Relaxed structures: F-43m CdSe(111)A on Immm CsO(010)

4 cells of CdSe(111)A on 2 of CsO(010), with [1-10] along [100]; the film is strained by +0.0% and −0.9% in the plane and +0.5% along its normal. The learned potential PET-MAD placed the film on the substrate, for up to three pairs of terminations. DFT then relaxed up to 6 Å on each side of the interface, with the rest of the substrate held and the rest of the film rigid, and the same atoms of each slab alone.

The interface (28 Cd, 24 Cs, 24 O and 28 Se atoms), relaxed in r2SCAN+rVV10:
104
Lattice="-8.5614 0 0 -4.2807 -7.4847 0 0 0 56" pbc="T T F"
O -8.564 -7.478 6.922
O -4.283 -7.478 6.922
Cs -10.707 -5.69 7.467
Cs -6.426 -5.69 7.467
Cs -6.421 -1.786 7.459
Cs -2.14 -1.786 7.459
O -8.562 -0.004 8.425
O -4.281 -0.004 8.425
O -6.422 -3.743 9.954
O -2.142 -3.743 9.954
Cs -8.56 -5.585 10.735
Cs -4.279 -5.585 10.735
Cs -8.566 -1.895 10.734
Cs -4.285 -1.895 10.734
O -6.421 -3.742 11.465
O -2.14 -3.742 11.465
O -4.281 0 13.15
O 0 0 13.15
Cs -10.702 -5.622 13.904
Cs -6.421 -5.622 13.904
Cs -6.421 -1.863 13.904
Cs -2.14 -1.863 13.904
O -4.281 0 14.657
O 0 0 14.657
O -6.421 -3.742 16.342
O -2.14 -3.742 16.342
Cs -8.561 -5.605 17.096
Cs -4.281 -5.605 17.096
Cs -8.561 -1.88 17.096
Cs -4.281 -1.88 17.096
O -6.421 -3.742 17.849
O -2.14 -3.742 17.849
O -8.551 -0.021 19.548
O -4.271 -0.015 19.556
Cs -10.683 -5.658 20.298
Cs -6.42 -5.658 20.3
Cs -6.395 -1.873 20.277
Cs -2.143 -1.873 20.276
O -8.55 -0.044 21.042
O -4.269 -0.038 21.052
O -10.697 -3.957 22.664
O -6.393 -3.961 22.666
Cs -8.54 -1.94 23.421
Cs -4.262 -5.645 23.514
Cs -8.546 -5.625 23.63
Cs -4.257 -1.861 23.552
O -6.402 -3.613 24.108
O -2.11 -3.612 24.107
Cd -10.856 -4.297 26.284
Cd -6.231 -4.311 26.281
Se -10.51 -6.884 26.603
Se -6.595 -6.899 26.6
Se -8.543 -3.086 26.898
Se -4.267 -2.774 26.907
Cd -8.548 -0.46 26.862
Cd -10.62 -6.857 29.288
Cd -6.468 -6.857 29.285
Cd -4.255 -3.181 29.475
Cd -8.536 -3.099 29.547
Se -4.265 -5.694 30.262
Se -8.545 -5.609 30.309
Se -6.376 -1.824 30.322
Se -2.14 -1.824 30.321
Cd -8.535 -5.587 32.945
Cd -4.254 -5.587 32.945
Cd -6.395 -1.845 32.945
Cd -2.114 -1.845 32.945
Se -10.676 -4.329 33.848
Se -6.395 -4.329 33.848
Se -8.535 -0.587 33.848
Se -4.255 -0.587 33.848
Cd -10.675 -4.34 36.491
Cd -6.395 -4.34 36.491
Cd -8.535 -0.598 36.491
Cd -4.254 -0.598 36.491
Se -10.676 -6.824 37.394
Se -6.395 -6.824 37.394
Se -8.535 -3.082 37.394
Se -4.255 -3.082 37.394
Cd -10.675 -6.835 40.036
Cd -6.395 -6.835 40.036
Cd -8.535 -3.092 40.036
Cd -4.254 -3.092 40.036
Se -8.535 -5.577 40.939
Se -4.255 -5.577 40.939
Se -6.395 -1.834 40.939
Se -2.114 -1.834 40.939
Cd -8.535 -5.587 43.582
Cd -4.254 -5.587 43.582
Cd -6.395 -1.845 43.582
Cd -2.114 -1.845 43.582
Se -10.68 -4.325 44.416
Se -6.391 -4.327 44.424
Se -4.255 -0.591 44.419
Se -8.539 -0.588 44.608
Cd -10.848 -4.198 47.028
Cd -6.21 -4.234 47.047
Cd -4.268 -0.761 47.038
Cd -8.586 -0.591 47.321
Se -10.633 -6.759 48.003
Se -8.525 -3.169 48.039
Se -6.504 -6.749 48.062
Se -4.25 -3.048 48.241
Cd -8.597 -5.557 49.073

The strained slab of F-43m CdSe(111)A alone (28 Cd and 28 Se atoms), relaxed in r2SCAN+rVV10:
56
Lattice="-8.5614 0 0 -4.2807 -7.4847 0 0 0 35.84" pbc="T T F"
Cd -10.829 -4.479 6.726
Cd -6.225 -4.496 6.725
Cd -8.544 -0.448 6.724
Se -10.447 -7.001 6.769
Se -6.65 -7.016 6.77
Se -8.529 -3.128 6.796
Se -4.252 -2.878 6.766
Cd -10.656 -6.881 9.415
Cd -6.427 -6.884 9.414
Cd -4.256 -3.097 9.413
Cd -8.535 -3.124 9.472
Se -4.264 -5.612 10.318
Se -8.543 -5.608 10.36
Se -6.399 -1.868 10.36
Se -2.117 -1.871 10.36
Cd -8.544 -5.609 12.99
Cd -4.264 -5.609 12.99
Cd -6.404 -1.867 12.99
Cd -2.123 -1.867 12.99
Se -10.685 -4.351 13.893
Se -6.404 -4.351 13.893
Se -8.545 -0.609 13.893
Se -4.264 -0.609 13.893
Cd -10.685 -4.362 16.535
Cd -6.404 -4.362 16.535
Cd -8.544 -0.619 16.535
Cd -4.264 -0.619 16.535
Se -10.685 -6.846 17.438
Se -6.404 -6.846 17.438
Se -8.545 -3.103 17.438
Se -4.264 -3.103 17.438
Cd -10.685 -6.857 20.081
Cd -6.404 -6.857 20.081
Cd -8.544 -3.114 20.081
Cd -4.264 -3.114 20.081
Se -8.545 -5.598 20.984
Se -4.264 -5.598 20.984
Se -6.404 -1.856 20.984
Se -2.124 -1.856 20.984
Cd -8.544 -5.609 23.626
Cd -4.264 -5.609 23.626
Cd -6.404 -1.867 23.626
Cd -2.123 -1.867 23.626
Se -10.689 -4.347 24.46
Se -6.4 -4.348 24.469
Se -4.264 -0.613 24.463
Se -8.549 -0.61 24.653
Cd -6.219 -4.255 27.092
Cd -10.857 -4.22 27.072
Cd -4.278 -0.783 27.082
Cd -8.596 -0.613 27.366
Se -10.643 -6.781 28.047
Se -6.514 -6.771 28.106
Se -8.535 -3.191 28.083
Se -4.259 -3.07 28.285
Cd -8.606 -5.579 29.118

The interface (28 Cd, 24 Cs, 24 O and 28 Se atoms), relaxed in r2SCAN+rVV10:
104
Lattice="-8.5614 0 0 -4.2807 -7.4847 0 0 0 56" pbc="T T F"
O -8.564 -7.478 6.785
O -4.283 -7.478 6.785
Cs -10.707 -5.69 7.331
Cs -6.426 -5.69 7.331
Cs -6.421 -1.786 7.323
Cs -2.14 -1.786 7.323
O -8.562 -0.004 8.289
O -4.281 -0.004 8.289
O -6.422 -3.743 9.818
O -2.142 -3.743 9.818
Cs -8.56 -5.585 10.599
Cs -4.279 -5.585 10.599
Cs -8.566 -1.895 10.598
Cs -4.285 -1.895 10.598
O -6.421 -3.742 11.329
O -2.14 -3.742 11.329
O -4.281 0 13.014
O 0 0 13.014
Cs -10.702 -5.622 13.768
Cs -6.421 -5.622 13.768
Cs -6.421 -1.863 13.768
Cs -2.14 -1.863 13.768
O -4.281 0 14.521
O 0 0 14.521
O -6.421 -3.742 16.206
O -2.14 -3.742 16.206
Cs -8.561 -5.605 16.959
Cs -4.281 -5.605 16.959
Cs -8.561 -1.88 16.959
Cs -4.281 -1.88 16.959
O -6.421 -3.742 17.713
O -2.14 -3.742 17.713
O -8.543 -0.011 19.41
O -4.288 -0.012 19.409
Cs -6.416 -5.65 20.131
Cs -10.696 -5.633 20.146
Cs -6.416 -1.871 20.102
Cs -2.134 -1.826 20.318
O -12.798 -7.463 20.904
O -8.593 -7.464 20.904
O -6.411 -3.732 22.472
O -2.133 -3.393 22.916
Cs -8.535 -5.513 23.343
Cs -4.287 -5.514 23.345
Cs -8.331 -1.828 23.407
Cs -4.495 -1.825 23.404
O -6.411 -3.812 23.961
O -10.691 -3.933 24.29
Se -2.134 -0.162 25.207
Cd -2.135 -2.803 26.14
Cd -8.374 -6.954 26.993
Cd -4.454 -6.958 26.99
Se -10.696 -5.674 27.399
Cd -6.411 -3.067 27.444
Se -8.686 -2.01 27.793
Se -4.142 -2.003 27.801
Se -6.414 -5.544 28.06
Cd -10.689 -5.694 30.157
Cd -8.547 -1.971 30.448
Cd -4.273 -1.972 30.454
Cd -6.41 -5.698 30.634
Se -8.552 -4.448 31.315
Se -4.271 -4.448 31.315
Se -6.412 -0.705 31.315
Se -2.131 -0.705 31.315
Cd -8.552 -4.458 33.957
Cd -4.271 -4.458 33.957
Cd -6.411 -0.716 33.957
Cd -2.131 -0.716 33.957
Se -8.552 -6.943 34.86
Se -4.271 -6.943 34.86
Se -6.412 -3.2 34.86
Se -2.131 -3.2 34.86
Cd -8.552 -6.953 37.503
Cd -4.271 -6.953 37.503
Cd -6.411 -3.211 37.503
Cd -2.131 -3.211 37.503
Se -10.692 -5.695 38.406
Se -6.412 -5.695 38.406
Se -8.552 -1.953 38.406
Se -4.271 -1.953 38.406
Cd -10.692 -5.706 41.048
Cd -6.411 -5.706 41.048
Cd -8.552 -1.964 41.048
Cd -4.271 -1.964 41.048
Se -8.552 -4.448 41.951
Se -4.271 -4.448 41.951
Se -6.412 -0.705 41.951
Se -2.131 -0.705 41.951
Cd -8.544 -4.428 44.598
Cd -4.293 -4.425 44.598
Cd -6.417 -0.706 44.597
Cd -2.134 -0.689 44.585
Se -8.568 -6.914 45.507
Se -4.266 -6.911 45.51
Se -6.42 -3.175 45.466
Se -2.138 -3.187 45.503
Cd -8.139 -7.154 48.101
Cd -4.698 -7.152 48.103
Cd -6.419 -3.162 48.121
Cd -2.14 -2.67 48.087
Se -6.42 -5.593 49.195
Se -8.509 -1.941 49.205
Se -4.33 -1.938 49.205

The strained slab of F-43m CdSe(111)A alone (28 Cd and 28 Se atoms), relaxed in r2SCAN+rVV10:
56
Lattice="-8.5614 0 0 -4.2807 -7.4847 0 0 0 38.4" pbc="T T F"
Se -2.131 -0.724 7.129
Cd -8.338 -7.082 8.71
Cd -4.481 -7.094 8.716
Cd -2.128 -2.963 8.716
Se -10.693 -5.705 9.34
Cd -6.4 -3.229 9.777
Se -6.408 -5.737 9.978
Se -8.566 -1.958 9.975
Se -4.247 -1.944 9.98
Cd -10.694 -5.706 12.173
Cd -6.415 -5.711 12.59
Cd -8.556 -1.966 12.587
Cd -4.275 -1.967 12.593
Se -8.556 -4.45 13.381
Se -4.276 -4.45 13.381
Se -6.416 -0.708 13.381
Se -2.135 -0.708 13.381
Cd -8.556 -4.461 16.023
Cd -4.276 -4.461 16.023
Cd -6.416 -0.719 16.023
Cd -2.135 -0.719 16.023
Se -8.556 -6.945 16.927
Se -4.276 -6.945 16.927
Se -6.416 -3.203 16.927
Se -2.135 -3.203 16.927
Cd -8.556 -6.956 19.569
Cd -4.276 -6.956 19.569
Cd -6.416 -3.214 19.569
Cd -2.135 -3.214 19.569
Se -10.697 -5.698 20.472
Se -6.416 -5.698 20.472
Se -8.556 -1.956 20.472
Se -4.276 -1.956 20.472
Cd -10.697 -5.709 23.114
Cd -6.416 -5.709 23.114
Cd -8.556 -1.966 23.114
Cd -4.276 -1.966 23.114
Se -8.556 -4.45 24.017
Se -4.276 -4.45 24.017
Se -6.416 -0.708 24.017
Se -2.135 -0.708 24.017
Cd -8.548 -4.431 26.664
Cd -4.298 -4.428 26.664
Cd -6.422 -0.709 26.663
Cd -2.138 -0.692 26.651
Se -6.424 -3.178 27.532
Se -8.572 -6.917 27.573
Se -4.271 -6.914 27.576
Se -2.142 -3.19 27.569
Cd -8.143 -7.157 30.167
Cd -4.702 -7.155 30.169
Cd -6.424 -3.165 30.187
Cd -2.144 -2.673 30.153
Se -6.425 -5.595 31.262
Se -8.514 -1.943 31.271
Se -4.335 -1.941 31.271
